Relaxed structures: amorphous SiO2/HfO2 with an oxide layer of 75% Ga and 25% Ac

Each slab has the added oxide between SiO2 below and HfO2 above. Learned potentials melted, quenched and relaxed it. DFT then relaxed only its middle, for up to 12 steps.

A slab (Ac2Ga6Hf24O108Si24), relaxed in r2SCAN:
164
Lattice="10.5 0 0 0 10.5 0 0 0 29" pbc="T T F"
O 4.651 5.591 5.329
O 7.371 4.934 5.357
O 6.246 7.569 5.544
O 1.428 1.684 5.604
O 9.384 2.866 5.599
O 2.756 3.813 5.565
Si 6.162 5.963 5.846
O 9.777 0.232 5.869
O 4.251 1.66 6.031
Si 3.29 5.213 6.148
Si 10.389 1.69 6.173
O 6.855 2.518 6.209
Si 8.045 3.649 6.186
O 2.093 6.323 6.16
O 6.211 10.37 6.17
Si 2.782 2.344 6.253
O 8.3 8.687 6.317
O 0.492 8.458 6.507
Si 6.706 8.83 6.49
Si 5.757 1.38 6.644
Si 9.676 9.382 6.753
Si 1.117 7.121 7.199
O 6.214 5.723 7.452
O 8.59 4.231 7.625
O 3.717 4.89 7.678
O 10.267 6.33 7.685
O 10.495 1.789 7.804
O 2.528 2.356 7.872
O 6.161 8.542 7.987
O 5.701 1.542 8.257
O 9.468 9.701 8.323
O 0.676 4.146 8.489
Si 9.78 4.975 8.451
Si 5.046 5.304 8.483
O 2.06 7.514 8.47
Si 1.121 2.605 8.646
O 5.607 4.055 9.318
O 4.761 6.631 9.356
Si 5.757 7.91 9.407
Si 5.685 2.465 9.637
Si 1.462 7.941 9.948
Si 9.785 9.876 9.877
O 9.234 5.025 9.981
O 7.148 7.378 10.046
O 0.884 9.487 10.043
O 9.153 0.843 10.195
O 1.549 2.381 10.181
O 0.088 7.111 10.178
O 4.291 2.152 10.411
O 5.082 9.006 10.394
O 7.069 2.277 10.54
O 8.887 9.038 10.967
Si 9.866 6.001 11.097
O 2.487 7.408 11.07
Si 2.878 2.501 11.151
Si 7.928 1.052 11.272
Si 7.826 7.889 11.414
O 6.613 0.191 11.668
O 2.96 4.058 11.811
Ga 2.247 5.765 11.802
Si 5.548 9.486 11.889
O 8.707 6.677 12.008
O 0.448 5.464 12.153
O 2.63 1.475 12.309
O 6.618 8.315 12.424
O 8.875 0.852 12.66
O 4.357 9.84 12.883
O 0.828 9.809 13.075
Ga 2.622 10.488 13.288
Si 9.832 10.278 13.486
O 2.569 6.129 13.618
O 4.783 3.005 13.801
O 5.09 6.047 13.881
O 9.033 8.879 13.891
O 1.53 3.041 14.209
Hf 3.229 3.999 14.159
O 8.457 5.532 14.4
Ac 0.151 7.078 14.596
Si 3.791 6.672 14.656
Ga 6.638 5.802 14.812
O 10.002 0.587 14.966
O 3.602 8.196 15.033
O 2.732 0.492 15.082
O 7.924 2.18 15.265
Ga 8.54 3.915 15.259
Ac 5.334 1.506 15.422
Ga 7.82 8.555 15.466
O 7.336 10.303 15.479
Si 8.58 0.819 15.767
O 3.462 5.5 15.772
O 6.494 7.352 15.84
Hf 1.498 2.039 15.871
O 6.76 4.298 15.924
O 10.157 3.575 16.031
O 1.145 8.699 16.023
O 3.243 3.026 16.149
O 9.229 8.167 16.517
Hf 3.029 9.237 16.763
O 4.499 0.149 17.333
O 9.033 0.529 17.308
O 1.487 0.471 17.405
O 1.363 5.681 17.5
O 8.586 5.496 17.552
Ga 5.618 7.148 17.64
Hf 0.041 9.32 17.605
O 3.981 7.763 17.656
Hf 3.262 4.54 17.768
O 5.183 5.247 17.819
Hf 10.284 4.375 17.913
O 6.305 2.3 17.988
O 1.263 2.997 17.963
Hf 6.934 4.21 18.003
O 1.825 8.661 18.434
O 6.963 7.868 18.578
O 8.782 3.121 18.673
O 3.585 2.664 18.864
Hf 4.97 1.114 19.036
O 10.076 7.971 19.075
Hf 8.482 1.262 19.18
Hf 1.796 1.443 19.189
Hf 8.427 6.792 19.192
Hf 1.474 6.855 19.214
O 2.966 5.463 19.544
O 10.327 0.442 19.563
O 3.247 0.201 19.703
O 6.8 0.3 19.655
O 7.075 5.256 19.687
O 10.337 5.468 19.663
O 1.538 1.435 21.307
O 5.033 1.434 21.301
O 8.542 1.437 21.299
O 1.539 6.684 21.303
O 5.036 6.685 21.303
O 8.54 6.688 21.301
O 1.537 4.162 21.497
O 5.034 4.163 21.492
O 8.536 4.165 21.494
O 1.539 9.411 21.495
O 5.035 9.413 21.499
O 8.539 9.417 21.495
Hf 3.286 0.031 21.792
Hf 6.787 0.03 21.786
Hf 10.29 0.033 21.788
Hf 3.285 5.283 21.788
Hf 6.785 5.282 21.786
Hf 10.286 5.282 21.786
Hf 1.536 2.698 22.888
Hf 5.035 2.697 22.882
Hf 8.536 2.696 22.881
Hf 1.537 7.947 22.886
Hf 5.036 7.946 22.887
Hf 8.538 7.949 22.883
O 3.288 1.408 23.261
O 6.787 1.407 23.252
O 10.287 1.407 23.258
O 3.286 3.849 23.314
O 6.783 3.846 23.308
O 10.284 3.848 23.312
O 3.286 6.657 23.258
O 6.788 6.657 23.255
O 10.287 6.659 23.255
O 3.285 9.098 23.319
O 6.787 9.098 23.312
O 10.287 9.1 23.312

A slab (Ac2Ga6Hf24O108Si24), relaxed in r2SCAN:
164
Lattice="10.5 0 0 0 10.5 0 0 0 29" pbc="T T F"
O 0.847 8.879 5.208
O 0.932 1.259 5.423
O 0.265 6.257 5.535
O 2.784 7.264 5.55
Si 1.23 7.497 5.978
O 1.045 3.868 6.128
Si 0.783 10.255 6.059
O 8.918 4.305 6.197
O 5.348 8.243 6.16
O 4.71 5.647 6.288
Si 10.377 4.962 6.441
Si 4.135 7.156 6.407
Si 1.398 2.364 6.552
O 9.794 10.191 6.655
O 8.168 1.87 6.778
O 4.761 0.127 6.944
O 2.973 2.084 6.854
O 6.418 3.913 6.975
O 2.071 10.156 7.077
Si 7.937 3.423 7.152
Si 5.804 9.42 7.228
O 7.31 9.97 7.16
Si 8.584 0.428 7.402
Si 3.33 0.616 7.484
Si 5.347 4.935 7.603
O 1.03 7.616 7.607
O 0.608 2.029 7.933
O 10.328 5.417 8.004
O 3.703 7.353 7.966
O 4.253 4.157 8.513
O 5.888 6.121 8.625
O 8.192 3.64 8.725
O 5.713 8.797 8.732
Si 0.256 6.779 8.772
O 9.165 0.664 8.924
Si 4.938 7.411 9.022
O 3.46 0.611 9.091
Si 0.115 1.288 9.317
O 6.067 2.187 9.306
O 9.477 7.443 9.559
Si 4.937 3.349 9.738
O 0.839 10.412 9.804
O 1.419 6.46 9.883
Si 7.351 3.019 9.954
O 6.234 4.205 10.383
O 4.144 7.071 10.396
O 0.244 2.339 10.521
Si 3.712 1.107 10.609
O 3.747 2.727 10.584
O 7.061 6.888 10.828
Si 2.555 7.093 10.844
Si 8.562 7.444 10.917
O 2.312 8.659 11.008
Si 1.478 10.006 11.234
O 5.103 0.617 11.262
O 8.111 2.595 11.267
O 2.527 0.683 11.604
O 8.419 8.945 11.563
Ga 6.187 5.578 11.742
Ga 9.801 2.647 12.009
O 4.588 4.812 12.052
O 9.348 6.575 12.052
O 2.457 6.337 12.299
O 0.513 9.766 12.473
O 7.175 0.397 12.827
Si 5.564 0.854 12.806
O 9.932 4.251 12.983
O 7.367 4.918 13.002
Si 7.854 9.451 12.965
Si 8.859 5.471 13.129
Si 3.837 5.762 13.08
O 4.877 7.019 13.153
O 5.652 2.29 13.467
O 9.787 1.673 13.587
O 4.668 10.364 13.694
O 6.773 8.551 13.836
Ga 4.736 8.62 13.907
Ga 0.059 0.084 13.991
O 8.955 9.534 14.241
O 3.39 5.165 14.467
O 9.075 6.095 14.629
Ac 7.595 2.514 14.679
Ac 1.135 5.468 14.715
O 3.356 8.518 15.123
Ga 7.572 9.044 15.482
O 1.137 10.306 15.464
Si 2.036 8.983 15.861
O 1.05 7.677 15.98
O 0.31 3.845 16.082
O 7.091 4.378 16.122
O 6.954 0.087 16.15
Ga 8.159 5.877 16.23
O 7.28 7.567 16.465
O 2.28 9.319 17.484
O 9.592 6.042 17.551
O 2.062 2.031 17.733
O 4.8 2.179 17.738
O 7.303 2.223 17.694
O 10.017 1.933 17.835
O 1.765 5.561 17.794
O 4.668 5.691 17.794
O 5.079 9.161 17.837
Hf 6.045 0.563 17.891
Hf 0.828 3.654 17.904
O 10.111 9.172 17.852
Hf 6.144 3.894 18.045
Hf 0.748 7.323 17.995
Hf 0.869 0.396 18.106
Hf 5.934 7.293 18.121
O 7.128 5.673 18.158
O 7.589 0.224 19.188
Hf 3.458 2.149 19.291
Hf 8.655 2.107 19.27
Hf 3.316 5.599 19.276
O 2.307 7.497 19.341
Hf 3.555 9.179 19.292
Hf 8.682 5.637 19.383
O 7.506 7.699 19.372
Hf 8.845 9.148 19.412
O 2.327 3.829 19.514
O 2.302 0.31 19.554
O 7.554 3.818 19.585
O 10.047 3.982 19.597
O 4.851 0.428 19.735
O 4.835 3.901 19.742
O 10.114 0.394 19.823
O 10.081 7.326 19.791
O 4.784 7.41 19.809
O 3.695 2.157 21.437
O 8.943 2.155 21.433
O 3.69 5.649 21.439
O 8.94 5.649 21.44
O 3.694 9.148 21.44
O 8.942 9.146 21.439
O 0.968 2.152 21.633
O 6.219 2.151 21.629
O 6.217 5.649 21.636
O 0.966 5.651 21.642
O 0.968 9.148 21.636
O 6.218 9.149 21.633
Hf 5.106 0.401 21.922
Hf 10.356 0.4 21.92
Hf 5.102 3.9 21.921
Hf 10.353 3.9 21.926
Hf 5.103 7.398 21.923
Hf 10.353 7.4 21.929
Hf 2.44 2.151 23.021
Hf 7.69 2.151 23.017
Hf 2.439 5.649 23.025
Hf 7.688 5.649 23.024
Hf 2.439 9.148 23.024
Hf 7.688 9.148 23.021
O 1.293 0.401 23.447
O 3.733 0.402 23.392
O 6.543 0.402 23.447
O 8.982 0.403 23.387
O 3.731 3.9 23.395
O 6.54 3.899 23.447
O 8.982 3.899 23.397
O 3.73 7.399 23.394
O 6.54 7.4 23.449
O 8.98 7.4 23.399
O 1.29 3.898 23.453
O 1.29 7.402 23.456
